Relaxed crystal structures

SnBi8Se (R3m), relaxed in r2SCAN+rVV10:
{"group": "R3m", "cell": {"a": 4.454, "c": 59.2}, "sites": [["Sn", "3a", 0, 0, 0], ["Se", "3a", 0, 0, 0.6875], ["Bi", "3a", 0, 0, 0.3933], ["Bi", "3a", 0, 0, 0.0876], ["Bi", "3a", 0, 0, 0.7962], ["Bi", "3a", 0, 0, 0.4907], ["Bi", "3a", 0, 0, 0.1987], ["Bi", "3a", 0, 0, 0.8932], ["Bi", "3a", 0, 0, 0.6009], ["Bi", "3a", 0, 0, 0.2954]]}

Bi8Se (P-3m1), relaxed in r2SCAN+rVV10:
{"group": "P-3m1", "cell": {"a": 4.418, "c": 17.458}, "sites": [["Se", "1a", 0, 0, 0], ["Bi", "2d", "1/3", "2/3", 0.1031], ["Bi", "2d", "2/3", "1/3", 0.2074], ["Bi", "2c", 0, 0, 0.3335], ["Bi", "2d", "1/3", "2/3", 0.4361]]}

SnBi8Se (R-3m), relaxed in r2SCAN+rVV10:
{"group": "R-3m", "cell": {"a": 4.515, "c": 54.679}, "sites": [["Se", "3a", 0, 0, 0], ["Sn", "3b", 0, 0, 0.5], ["Bi", "6c", 0, 0, 0.6976], ["Bi", "6c", 0, 0, 0.3969], ["Bi", "6c", 0, 0, 0.1002], ["Bi", "6c", 0, 0, 0.8001]]}

Pb2Bi7Se (R3m), relaxed in r2SCAN+rVV10:
{"group": "R3m", "cell": {"a": 4.434, "c": 60.155}, "sites": [["Pb", "3a", 0, 0, 0], ["Se", "3a", 0, 0, 0.6893], ["Pb", "3a", 0, 0, 0.3943], ["Bi", "3a", 0, 0, 0.0895], ["Bi", "3a", 0, 0, 0.7945], ["Bi", "3a", 0, 0, 0.4897], ["Bi", "3a", 0, 0, 0.1962], ["Bi", "3a", 0, 0, 0.8908], ["Bi", "3a", 0, 0, 0.5982], ["Bi", "3a", 0, 0, 0.2924]]}

SnBi8Se (Imm2), relaxed in r2SCAN+rVV10:
{"group": "Imm2", "cell": {"a": 4.426, "b": 31.745, "c": 4.855}, "sites": [["Sn", "2a", 0, 0, 0], ["Bi", "4d", 0, 0.0988, 0.083], ["Bi", "4d", 0, 0.1996, 0.9902], ["Bi", "4d", 0, 0.3028, 0.0646], ["Bi", "4d", 0, 0.4033, 0.0088], ["Se", "2b", 0, 0.5, 0.1437]]}

PbBi8Se (Imm2), relaxed in r2SCAN+rVV10:
{"group": "Imm2", "cell": {"a": 4.463, "b": 31.899, "c": 4.801}, "sites": [["Pb", "2a", 0, 0, 0], ["Bi", "4d", 0, 0.1012, 0.0784], ["Bi", "4d", 0, 0.2012, 0.9945], ["Bi", "4d", 0, 0.3034, 0.0663], ["Bi", "4d", 0, 0.4039, 0.0054], ["Se", "2b", 0, 0.5, 0.1084]]}

SnBi8Se (I4), relaxed in r2SCAN+rVV10:
{"group": "I4", "cell": {"a": 10.04, "c": 6.662}, "sites": [["Sn", "2a", 0, 0, 0.018], ["Se", "2a", 0, 0, 0.4184], ["Bi", "8c", 0.2985, 0.0925, 0.9473], ["Bi", "8c", 0.2939, 0.0948, 0.4981]]}

SnBi4Sb4Se (I4), relaxed in r2SCAN+rVV10:
{"group": "I4", "cell": {"a": 9.88, "c": 6.455}, "sites": [["Sn", "2a", 0, 0, 0.018], ["Se", "2a", 0, 0, 0.4347], ["Sb", "8c", 0.2979, 0.0949, 0.9609], ["Bi", "8c", 0.3009, 0.0958, 0.5072]]}

PbBi4Sb4Se (I4), relaxed in r2SCAN+rVV10:
{"group": "I4", "cell": {"a": 9.936, "c": 6.479}, "sites": [["Pb", "2a", 0, 0, 0.015], ["Se", "2a", 0, 0, 0.4521], ["Sb", "8c", 0.3046, 0.0957, 0.9593], ["Bi", "8c", 0.3001, 0.0971, 0.5073]]}

SnBi6Sb2Se (C2), relaxed in r2SCAN+rVV10:
{"group": "I2", "cell": {"a": 9.976, "b": 6.561, "c": 9.95, "beta": 89.83}, "sites": [["Sn", "2a", 0, 0.018, 0], ["Se", "2a", 0, 0.4259, 0], ["Sb", "4c", 0.0908, 0.9532, 0.2976], ["Bi", "4c", 0.2989, 0.9569, 0.9043], ["Bi", "4c", 0.0999, 0.5065, 0.2955], ["Bi", "4c", 0.301, 0.5002, 0.9111]]}

SnBi6Sb2Se (R3m), relaxed in r2SCAN+rVV10:
{"group": "R3m", "cell": {"a": 4.413, "c": 58.566}, "sites": [["Sn", "3a", 0, 0, 0], ["Se", "3a", 0, 0, 0.6885], ["Bi", "3a", 0, 0, 0.3948], ["Bi", "3a", 0, 0, 0.0899], ["Bi", "3a", 0, 0, 0.7994], ["Bi", "3a", 0, 0, 0.4944], ["Bi", "3a", 0, 0, 0.2036], ["Sb", "3a", 0, 0, 0.8971], ["Bi", "3a", 0, 0, 0.6038], ["Sb", "3a", 0, 0, 0.2974]]}

SnBi6Sb2Se (Imm2), relaxed in r2SCAN+rVV10:
{"group": "Imm2", "cell": {"a": 4.39, "b": 31.522, "c": 4.794}, "sites": [["Sn", "2a", 0, 0, 0], ["Sb", "4d", 0, 0.0976, 0.0772], ["Bi", "4d", 0, 0.1958, 0.9844], ["Bi", "4d", 0, 0.3013, 0.0524], ["Bi", "4d", 0, 0.4021, -0.0061], ["Se", "2b", 0, 0.5, 0.1368]]}
